Relaxed structures: R-3m Ba2NF(10-14) on I-42d CuInSe2(110)

3 cells of Ba2NF(10-14) on 2 of CuInSe2(110), with [20-2-1] along [1-10]; the film is strained by +2.1% and −2.7% in the plane and +0.3% along its normal. The learned potential PET-MAD placed the film on the substrate, for up to three pairs of terminations. DFT then relaxed up to 6 Å on each side of the interface, with the rest of the substrate held and the rest of the film rigid, and the same atoms of each slab alone.

The interface (48 Ba, 22 Cu, 24 F, 22 In, 24 N and 44 Se atoms), relaxed in r2SCAN+rVV10:
184
Lattice="4.7131 6.689 0 -9.4933 6.689 0 0 0 57.6" pbc="T T F"
Se -6.941 7.616 6.927
Se 0.162 7.616 6.927
Se -2.388 4.078 7.094
Se -4.778 10.767 7.094
In -9.012 6.515 7.798
In -1.908 6.515 7.798
Cu -6.826 9.763 7.815
Cu 0.277 9.763 7.815
Cu -6.184 6.815 9.036
Cu 0.919 6.815 9.036
Se -5.91 4.343 9.139
Se 1.193 4.343 9.139
In -1.187 3.265 9.241
In -3.577 9.954 9.241
Se -3.761 7.378 9.371
Se 3.342 7.378 9.371
Se -7.209 7.451 11.139
Se -0.106 7.451 11.139
Cu -2.399 6.683 11.246
Cu 4.705 6.683 11.246
In -4.744 3.377 11.263
In 2.359 3.377 11.263
Se -2.302 4.273 11.397
Se -4.692 10.962 11.397
Se -1.115 0.937 13.188
Se -3.506 7.626 13.188
Cu -1.195 3.345 13.311
In -5.942 6.689 13.311
In 1.161 6.689 13.311
Cu -3.585 10.034 13.311
Se 1.099 4.08 13.435
Se -1.291 10.769 13.435
Se -2.453 4.08 15.233
Se -4.843 10.769 15.233
In 0 0 15.357
Cu -4.747 3.344 15.357
Cu 2.357 3.344 15.357
In -2.39 6.689 15.357
Se -7.057 7.626 15.48
Se 0.046 7.626 15.48
Se -5.862 4.282 17.279
Se 1.241 4.282 17.279
In -1.195 3.345 17.402
Cu -5.942 6.689 17.402
Cu 1.161 6.689 17.402
In -3.585 10.034 17.402
Se -3.648 7.424 17.526
Se 3.455 7.424 17.526
Se -7.199 7.424 19.325
Se -0.096 7.424 19.325
Cu 0 0 19.448
In -4.747 3.344 19.448
In 2.357 3.344 19.448
Cu -2.39 6.689 19.448
Se -2.31 4.282 19.572
Se -4.701 10.971 19.572
Se -1.115 0.937 21.37
Se -3.506 7.626 21.37
Cu -1.195 3.345 21.494
In -5.942 6.689 21.494
In 1.161 6.689 21.494
Cu -3.585 10.034 21.494
Se 1.099 4.08 21.617
Se -1.291 10.769 21.617
Se -2.405 4.079 23.422
Se -4.908 10.801 23.356
In -2.374 6.684 23.522
Cu 0.036 9.982 23.478
In -0.017 0.019 23.556
Se -7.114 7.737 23.59
Cu 2.273 3.47 23.677
Se 0.069 7.593 23.687
Se -5.877 4.363 25.247
In -3.55 10.026 25.433
Cu -6.057 6.735 25.464
In -1.103 3.393 25.587
Se -3.71 7.434 25.635
Cu 1.063 6.647 25.702
Se 3.381 7.475 25.707
Se 1.334 4.26 25.765
Cu -9.084 6.611 26.995
Cu -1.993 6.581 27.025
Se -4.658 11.004 27.539
In -4.942 3.622 27.581
Se -6.974 7.331 27.572
Se -0.028 7.655 27.587
Se -2.327 4.339 27.7
In -7.074 9.903 28.107
Ba 1.58 6.348 30.103
N 2.113 3.587 30.167
Ba -0.616 3.213 30.499
Ba -1.439 8.509 30.559
Ba -3.493 5.57 30.663
Ba -6.606 7.52 30.746
Ba -4.507 10.772 30.661
F -3.314 2.357 30.917
F -6.609 4.687 31.008
N -0.88 5.882 31.004
F 4.136 6.84 30.963
N -4.058 8.202 31.038
Ba 2.07 3.562 33.252
Ba -3.164 2.673 33.547
Ba -0.955 5.807 33.513
N -6.878 7.657 33.54
F -1.291 8.738 33.472
F -4.555 10.938 33.478
Ba -0.062 0.452 33.563
N -0.465 3.11 33.56
Ba -6.323 4.913 33.62
N -3.718 5.319 33.565
Ba -4.126 8.054 33.564
F 1.852 6.381 33.666
Ba -0.615 3.042 36.316
Ba -3.78 5.272 36.316
Ba -6.944 7.502 36.316
N -0.095 0.34 36.381
N -3.259 2.57 36.381
F 2.26 3.683 36.376
N -6.424 4.799 36.381
F -0.905 5.912 36.376
Ba 1.984 6.565 36.432
F -4.069 8.142 36.376
Ba -1.181 8.795 36.432
Ba -4.345 11.025 36.432
Ba -0.194 0.281 39.148
Ba -3.358 2.511 39.148
Ba -6.522 4.74 39.148
F -0.483 3.151 39.208
F -3.647 5.381 39.208
N 1.876 6.497 39.212
F -6.812 7.61 39.208
N -1.289 8.727 39.212
N -4.453 10.957 39.212
Ba 2.406 3.804 39.264
Ba -0.759 6.034 39.264
Ba -3.923 8.263 39.264
F -0.061 0.39 42.039
F -3.225 2.619 42.039
N 2.298 3.736 42.044
F -6.39 4.849 42.039
N -0.867 5.965 42.044
Ba 1.777 6.438 41.979
N -4.031 8.195 42.044
Ba -1.387 8.668 41.979
Ba -4.552 10.898 41.979
Ba -0.337 3.272 42.095
Ba -3.501 5.502 42.095
Ba -6.666 7.731 42.095
Ba 2.199 3.677 44.811
Ba -0.965 5.907 44.811
Ba -4.13 8.136 44.811
Ba 0.085 0.511 44.926
Ba -3.079 2.74 44.926
N -0.445 3.204 44.875
Ba -6.244 4.97 44.926
N -3.609 5.434 44.875
F 1.91 6.547 44.87
N -6.774 7.663 44.875
F -1.255 8.776 44.87
F -4.419 11.006 44.87
Ba -0.469 3.138 47.675
Ba -3.634 5.367 47.675
Ba -6.798 7.597 47.675
N 0.034 0.49 47.771
N -3.131 2.72 47.771
N -6.295 4.949 47.771
Ba 2.058 6.726 47.757
Ba -1.106 8.956 47.757
Ba -4.27 11.185 47.757
F 2.375 3.808 47.854
F -0.789 6.037 47.854
F -3.954 8.267 47.854
N 1.977 6.567 50.319
N -1.187 8.797 50.319
N -4.352 11.027 50.319
Ba -0.054 0.372 50.461
Ba -3.219 2.601 50.461
F -0.315 3.331 50.474
Ba -6.383 4.831 50.461
F -3.479 5.561 50.474
F -6.644 7.79 50.474
Ba 2.56 4.052 50.656
Ba -0.605 6.282 50.656
Ba -3.769 8.511 50.656

The strained slab of R-3m Ba2NF(10-14) alone (48 Ba, 24 F and 24 N atoms), relaxed in r2SCAN+rVV10:
96
Lattice="4.7131 6.689 0 -9.4933 6.689 0 0 0 33.6" pbc="T T F"
Ba 1.7 6.338 6.809
Ba -1.462 8.572 6.811
Ba -4.629 10.799 6.808
F -0.142 0.354 6.994
F -3.305 2.583 6.994
Ba -0.425 3.327 6.983
F -6.474 4.813 6.994
Ba -3.586 5.561 6.98
Ba -6.753 7.788 6.982
N 2.287 3.808 7.151
N -0.877 6.04 7.151
N -4.04 8.269 7.151
N -0.518 3.194 9.646
N -3.682 5.424 9.646
F 1.862 6.568 9.559
N -6.847 7.653 9.646
F -1.302 8.799 9.56
F -4.467 11.029 9.558
Ba -0.018 0.54 9.749
Ba -3.183 2.771 9.748
Ba 2.184 3.673 9.703
Ba -6.347 5 9.748
Ba -0.98 5.902 9.704
Ba -4.144 8.133 9.704
Ba -0.573 3.165 12.499
Ba -3.737 5.394 12.499
Ba -6.902 7.624 12.499
N -0.052 0.462 12.563
N -3.217 2.692 12.563
F 2.302 3.805 12.559
N -6.381 4.922 12.563
F -0.862 6.035 12.559
Ba 2.026 6.688 12.615
F -4.027 8.264 12.559
Ba -1.138 8.917 12.615
Ba -4.303 11.147 12.615
Ba -0.151 0.403 15.331
Ba -3.315 2.633 15.331
Ba -6.48 4.863 15.331
F -0.44 3.273 15.39
Ba 2.448 3.926 15.446
F -3.605 5.503 15.39
Ba -0.716 6.156 15.446
N 1.918 6.62 15.395
F -6.769 7.733 15.39
Ba -3.881 8.386 15.446
N -1.246 8.849 15.395
N -4.41 11.079 15.395
F -0.018 0.512 18.222
F -3.182 2.742 18.222
N 2.34 3.858 18.226
F -6.347 4.971 18.222
N -0.824 6.088 18.226
Ba 1.82 6.561 18.162
N -3.988 8.318 18.226
Ba -1.345 8.79 18.162
Ba -4.509 11.02 18.162
Ba -0.294 3.394 18.278
Ba -3.459 5.624 18.278
Ba -6.623 7.854 18.278
Ba 2.242 3.799 20.994
Ba -0.923 6.029 20.994
Ba -4.087 8.258 20.994
Ba 0.128 0.633 21.109
Ba -3.037 2.863 21.109
N -0.402 3.326 21.058
Ba -6.201 5.092 21.109
N -3.566 5.556 21.058
F 1.953 6.669 21.053
N -6.731 7.786 21.058
F -1.212 8.899 21.053
F -4.376 11.129 21.053
Ba -0.426 3.26 23.858
Ba -3.591 5.49 23.858
Ba 2.101 6.848 23.94
Ba -6.755 7.719 23.858
Ba -1.063 9.078 23.94
Ba -4.228 11.308 23.94
N 0.077 0.613 23.953
N -3.088 2.842 23.953
F 2.418 3.93 24.037
N -6.252 5.072 23.953
F -0.746 6.16 24.037
F -3.911 8.389 24.037
N 2.02 6.69 26.501
N -1.145 8.919 26.501
N -4.309 11.149 26.501
Ba -0.012 0.494 26.643
Ba -3.176 2.724 26.643
Ba -6.341 4.953 26.643
F -0.272 3.454 26.657
F -3.437 5.683 26.657
F -6.601 7.913 26.657
Ba 2.602 4.174 26.839
Ba -0.562 6.404 26.839
Ba -3.727 8.634 26.839
